Relaxed structures: C2/c Y2GeO5(10-1) on P21/c TaON(11-1)

1 cell of Y2GeO5(10-1) on 2 of TaON(11-1), with [010] along [101]; the film is strained by −0.9% and −4.4% in the plane and +1.6% along its normal. The learned potential PET-MAD placed the film on the substrate, for up to three pairs of terminations. DFT then relaxed up to 6 Å on each side of the interface, with the rest of the substrate held and the rest of the film rigid, and the same atoms of each slab alone.

The interface (16 Ge, 48 N, 128 O, 48 Ta and 32 Y atoms), relaxed in r2SCAN+rVV10:
272
Lattice="6.5438 0 0 -0.3362 12.6887 0 0 0 53.76" pbc="T T F"
O 4.089 2.143 7.458
O 0.649 8.487 7.458
N 1.186 1.317 7.755
N 5.754 4.385 7.8
N 4.29 7.661 7.755
N 2.314 10.729 7.8
O 5.665 0.135 8.214
Ta 5.869 2.36 8.225
O 2.225 6.479 8.214
Ta 2.429 8.705 8.225
O 2.901 4.214 8.507
Ta 4.271 5.789 8.468
O 6.005 10.558 8.507
Ta 0.831 12.133 8.468
Ta 2.66 2.187 8.803
Ta 0.931 5.063 8.771
Ta 5.764 8.532 8.803
Ta 4.035 11.407 8.771
N 3.007 0.143 9.237
N 6.111 6.487 9.237
N 0.81 3.153 9.475
N 3.914 9.498 9.475
O 4.774 2.341 9.823
O 1.334 8.686 9.823
O 3.967 6.031 10.399
O 0.528 12.375 10.399
N 1.282 5.365 10.788
N 4.386 11.709 10.788
N 2.562 2.02 10.973
N 5.666 8.365 10.973
Ta 5.969 6.264 11.278
Ta 2.529 12.609 11.278
Ta 1.175 3.397 11.519
O 5.7 4.272 11.488
Ta 4.279 9.741 11.519
O 2.26 10.617 11.488
Ta 4.399 2.723 11.745
Ta 0.959 9.067 11.745
O 6.407 1.862 11.831
O 2.967 8.206 11.831
Ta 2.67 6.247 12.018
Ta 5.774 12.591 12.018
N 3.019 4.136 12.274
N 6.123 10.48 12.274
N 4.255 0.787 12.501
N 0.815 7.132 12.501
O 1.554 0.071 12.832
O 4.658 6.415 12.832
O 0.877 3.72 13.505
O 3.981 10.065 13.505
N 4.733 3.007 13.839
N 1.293 9.351 13.839
N 2.523 6.002 14.07
N 5.626 12.346 14.07
Ta 2.867 3.895 14.327
Ta 5.971 10.239 14.327
Ta 4.587 1.079 14.6
O 2.597 1.918 14.557
Ta 1.147 7.424 14.6
O 5.701 8.262 14.557
Ta 1.284 0.358 14.802
O 6.378 5.863 14.845
Ta 4.388 6.702 14.802
O 2.938 12.207 14.845
Ta 6.108 3.886 15.076
Ta 2.668 10.23 15.076
N 6.453 1.779 15.333
N 3.013 8.124 15.333
N 4.243 4.774 15.563
N 0.803 11.119 15.563
O 1.554 4.061 15.897
O 4.658 10.405 15.897
O 4.317 1.366 16.57
O 0.877 7.71 16.57
N 1.629 0.652 16.904
N 4.733 6.997 16.904
N 5.963 3.648 17.134
N 2.523 9.992 17.134
Ta 6.307 1.541 17.391
Ta 2.867 7.885 17.391
O 2.597 5.908 17.622
O 5.701 12.252 17.622
Ta 4.587 5.069 17.665
Ta 1.147 11.414 17.665
O 3.274 3.509 17.91
Ta 1.284 4.348 17.867
O -0.166 9.853 17.91
Ta 4.388 10.692 17.867
Ta 3.004 1.532 18.141
Ta 6.108 7.876 18.141
N -0.091 5.769 18.398
N 3.013 12.114 18.398
N 1.139 2.42 18.628
N 4.243 8.765 18.628
O 4.994 1.707 18.962
O 1.554 8.051 18.962
O 4.317 5.356 19.635
O 0.877 11.701 19.635
N 1.608 4.647 19.959
N 4.761 10.963 19.982
N 2.858 1.298 20.204
N 5.971 7.653 20.202
Ta 6.296 5.531 20.447
Ta 2.896 11.871 20.437
O 6.012 3.573 20.677
Ta 4.595 9.056 20.744
O 2.615 9.896 20.718
Ta 1.459 2.712 20.754
O 0.164 1.142 20.922
Ta 4.711 2.014 20.929
O 3.258 7.492 20.934
Ta 1.304 8.32 20.96
Ta 2.96 5.529 21.18
Ta 6.149 11.881 21.203
N 3.308 3.429 21.467
N -0.065 9.749 21.521
N 4.616 0.069 21.643
N 1.104 6.397 21.712
O 4.939 5.766 22.021
O 1.623 12.058 22.005
O 1.132 2.88 22.682
O 4.338 9.251 22.736
N 5.025 2.312 22.999
N 1.719 8.483 23.107
N 2.807 5.29 23.231
N 6.083 11.789 23.286
Ta 3.109 3.176 23.512
Ta -0.225 9.434 23.534
Ta 4.89 0.36 23.72
O 2.936 1.159 23.935
Ta 4.687 5.908 23.948
Ta 1.503 6.644 23.863
O 0.039 5.105 24.026
O 6.1 7.496 24.006
Ta 1.414 12.198 23.974
O 3.335 11.504 24.091
Ta 6.217 3.092 24.494
Ta 3.208 9.359 24.485
N 1.274 10.314 24.586
N 4.404 4.113 24.777
N 3.465 7.346 24.79
O 1.674 3.17 24.944
O 5.097 9.817 25.017
N 5.939 1.164 25.125
O 1.325 6.335 25.918
O 1.432 12.552 25.977
O 2.888 9.502 26.55
O 6.261 3.391 26.637
Y 0.753 10.407 26.727
Y 1.858 4.041 26.828
O 3.551 2.441 27.026
Ge 2.632 0.938 27.087
Ge 0.27 7.137 27.107
O 5.999 8.686 27.196
Y 5.684 1.243 27.41
O 5.458 6.128 27.405
Y 3.62 7.484 27.367
O 3.504 12.598 27.775
O 1.288 1.446 28.053
O 5.909 11.696 28.092
O 3.268 5.314 28.157
O 1.524 7.295 28.29
Y 5.239 4.235 28.584
Y 3.911 10.626 28.673
O 1.675 10.568 28.884
O 0.913 4.301 28.965
O 5.62 2.258 29.512
O 3.625 8.608 29.453
Ge 2.347 5.054 29.646
Ge 0.265 11.365 29.588
Y 1.342 2.163 30.125
Y 1.347 8.475 30.103
O 3.128 3.582 30.202
O 6.031 9.934 30.199
O 2.15 6.337 30.726
O 0.45 12.663 30.655
O 5.294 4.868 30.997
O 3.791 11.208 30.99
O 3.005 1.22 31.507
O 6.258 7.584 31.451
Y 4.75 2.688 31.591
Y 4.479 9.047 31.605
O 0.463 2.42 32.053
O 2.231 8.745 32.056
Ge 3.432 12.46 32.146
Ge 5.59 6.122 32.154
Y 0.785 0.295 32.868
Y 2.04 6.619 32.86
O 5.118 0.532 32.957
O 4.234 6.872 32.975
O 2.596 4.462 33.382
O -0.015 10.809 33.371
O 0.113 5.653 33.459
O 2.396 12 33.477
O 5.018 3.24 33.867
O 4.141 9.583 33.883
Y 0.671 3.496 33.981
Y 1.928 9.822 33.974
Ge 3.662 3.993 34.686
Ge 5.488 10.344 34.698
O 0.476 1.372 34.786
O 2.25 7.695 34.788
Y 4.771 1.068 35.234
Y 4.505 7.424 35.248
O 3.007 2.554 35.41
O 6.233 8.916 35.384
O 3.987 5.251 35.805
O 5.083 11.591 35.805
O 0.753 3.853 36.223
O 1.856 10.192 36.222
O 3.164 0.204 36.612
O 6.152 6.529 36.643
Y 1.402 1.689 36.79
Y 1.337 8.019 36.776
O 5.698 1.387 37.241
O 3.593 7.751 37.238
Ge 0.355 5.102 37.331
Ge 2.177 11.453 37.339
Y 5.171 11.95 38.045
Y 3.916 5.627 38.053
O 1.705 5.863 38.142
O 0.821 12.204 38.16
O 3.451 3.452 38.556
O 5.727 9.793 38.567
O 3.244 10.985 38.643
O 5.862 4.643 38.662
O 1.064 2.226 39.068
O 1.605 8.571 39.052
Y 5.394 2.464 39.159
Y 3.802 8.828 39.166
Ge 2.411 2.987 39.883
Ge 0.249 9.324 39.871
O 5.717 0.337 39.973
O 3.607 6.704 39.971
Y 1.428 0.067 40.433
Y 1.358 6.399 40.419
O 3.156 1.559 40.569
O 6.137 7.885 40.594
O 2.035 4.218 41.04
O 0.567 10.604 40.978
O 5.399 2.776 41.36
O 3.771 9.139 41.397
O 6.243 5.562 41.629
Y 4.812 0.635 41.939
Y 4.506 7.002 41.944
O 2.673 11.855 41.958
Ge 5.717 4.1 42.373
O 0.596 0.552 42.458
O 2.205 6.71 42.525
Ge 3.527 10.408 42.516
O 4.957 11.22 43.107
O 4.33 4.828 43.17
Y 0.661 11.069 43.295
Y 2.176 4.56 43.39
O 0.148 3.748 43.777
O 0.226 8.982 43.942
O 2.66 10.046 44.002
O 4.886 1.257 44.066
O 4.32 7.606 44.123
Y 0.538 1.524 44.405
O 2.486 2.577 44.547
Y 2.068 7.708 44.45
Ge 5.578 8.397 45.09
O 0.037 12.17 45.108
O 2.713 5.7 45.185
Y 4.827 5.323 45.304
Ge 3.905 1.972 45.396
Y 4.507 11.608 45.353
O -0.116 6.95 45.656
O 4.868 3.277 46.022
O 4.86 9.593 46.092
O 3.663 0.507 46.288

The strained slab of C2/c Y2GeO5(10-1) alone (16 Ge, 80 O and 32 Y atoms), relaxed in r2SCAN+rVV10:
128
Lattice="6.5438 0 0 -0.3362 12.6887 0 0 0 33.6" pbc="T T F"
O 2.534 2.251 6.541
O 0.947 5.851 6.735
O 1.013 12.161 6.795
O 5.964 8.506 7.188
Ge 2.283 0.786 7.433
Y 1.343 3.842 7.453
Y 1.044 10.116 7.484
O 3.152 9.735 7.632
O 5.814 3.279 7.711
Ge 0.265 7.053 7.749
O 3.698 0.178 8.291
Y 5.641 1.24 8.407
Y 3.789 7.737 8.37
O 1.54 7.838 8.693
O 1.29 1.499 8.751
O 3.184 5.393 8.789
O 5.626 6.473 8.912
O 5.701 11.716 9.032
Y 3.686 10.875 9.421
Y 5.187 4.375 9.517
O 1.525 10.612 9.631
O 0.891 4.222 9.709
Ge 2.326 5.039 10.284
O 3.643 8.736 10.293
O 5.59 2.204 10.354
Ge 0.141 11.35 10.424
O 3.183 3.59 10.838
Y 1.373 2.129 10.877
Y 1.341 8.447 10.868
O 6.138 9.889 11.161
O 2.097 6.313 11.399
O 0.473 12.667 11.443
O 5.283 4.844 11.831
O 3.804 11.233 11.771
O 6.278 7.566 12.238
O 3.015 1.232 12.284
Y 4.758 2.692 12.374
Y 4.487 9.051 12.388
O 0.471 2.424 12.836
O 2.239 8.749 12.838
Ge 5.598 6.126 12.937
Ge 3.44 12.464 12.928
Y 2.048 6.623 13.642
Y 0.793 0.3 13.651
O 5.126 0.536 13.74
O 4.242 6.877 13.758
O 2.604 4.467 14.165
O 0.121 5.658 14.241
O -0.008 10.814 14.154
O 2.403 12.005 14.26
O 5.026 3.244 14.65
O 4.149 9.588 14.666
Y 0.679 3.501 14.764
Y 1.935 9.826 14.756
Ge 3.67 3.997 15.469
Ge 5.496 10.349 15.481
O 0.484 1.377 15.569
O 2.258 7.699 15.57
Y 4.779 1.073 16.017
Y 4.513 7.428 16.031
O 3.014 2.558 16.192
O 6.241 8.921 16.166
O 3.995 5.255 16.587
O 5.091 11.596 16.587
O 0.761 3.858 17.006
O 1.864 10.197 17.005
O 3.172 0.209 17.395
O 6.16 6.533 17.426
Y 1.41 1.694 17.573
Y 1.345 8.024 17.559
O 5.706 1.392 18.023
O 3.601 7.755 18.021
Ge 0.363 5.107 18.113
Ge 2.185 11.457 18.122
Y 3.923 5.631 18.836
Y 5.179 11.954 18.827
O 1.713 5.867 18.925
O 0.829 12.208 18.942
O 3.459 3.456 19.339
O 5.735 9.798 19.35
O 5.87 4.647 19.445
O 3.252 10.989 19.426
O 1.613 8.575 19.835
O 1.071 2.23 19.851
Y 5.402 2.469 19.941
Y 3.81 8.832 19.949
Ge 2.419 2.991 20.666
Ge 0.257 9.328 20.654
O 5.725 0.342 20.755
O 3.615 6.708 20.753
Y 1.436 0.071 21.216
Y 1.366 6.404 21.202
O 3.164 1.563 21.351
O 6.145 7.889 21.377
O 2.043 4.222 21.823
O 0.575 10.608 21.761
O 5.407 2.78 22.143
O 3.778 9.143 22.18
O 6.25 5.566 22.412
Y 4.82 0.639 22.722
Y 4.514 7.006 22.727
O 2.68 11.859 22.741
O 0.604 0.557 23.241
Ge 5.725 4.105 23.156
O 2.213 6.715 23.308
Ge 3.535 10.413 23.299
O 4.965 11.225 23.89
O 4.338 4.832 23.953
Y 0.669 11.073 24.078
Y 2.183 4.564 24.173
O 0.155 3.753 24.559
O 0.234 8.986 24.724
O 4.894 1.261 24.849
O 2.668 10.05 24.785
O 4.328 7.61 24.905
Y 0.546 1.528 25.188
Y 2.076 7.712 25.233
O 2.494 2.582 25.329
Ge 5.585 8.402 25.873
O 0.045 12.175 25.891
O 2.721 5.705 25.968
Y 4.835 5.328 26.086
Y 4.515 11.612 26.136
Ge 3.913 1.976 26.179
O -0.109 6.954 26.439
O 4.876 3.281 26.805
O 4.868 9.597 26.875
O 3.671 0.512 27.071
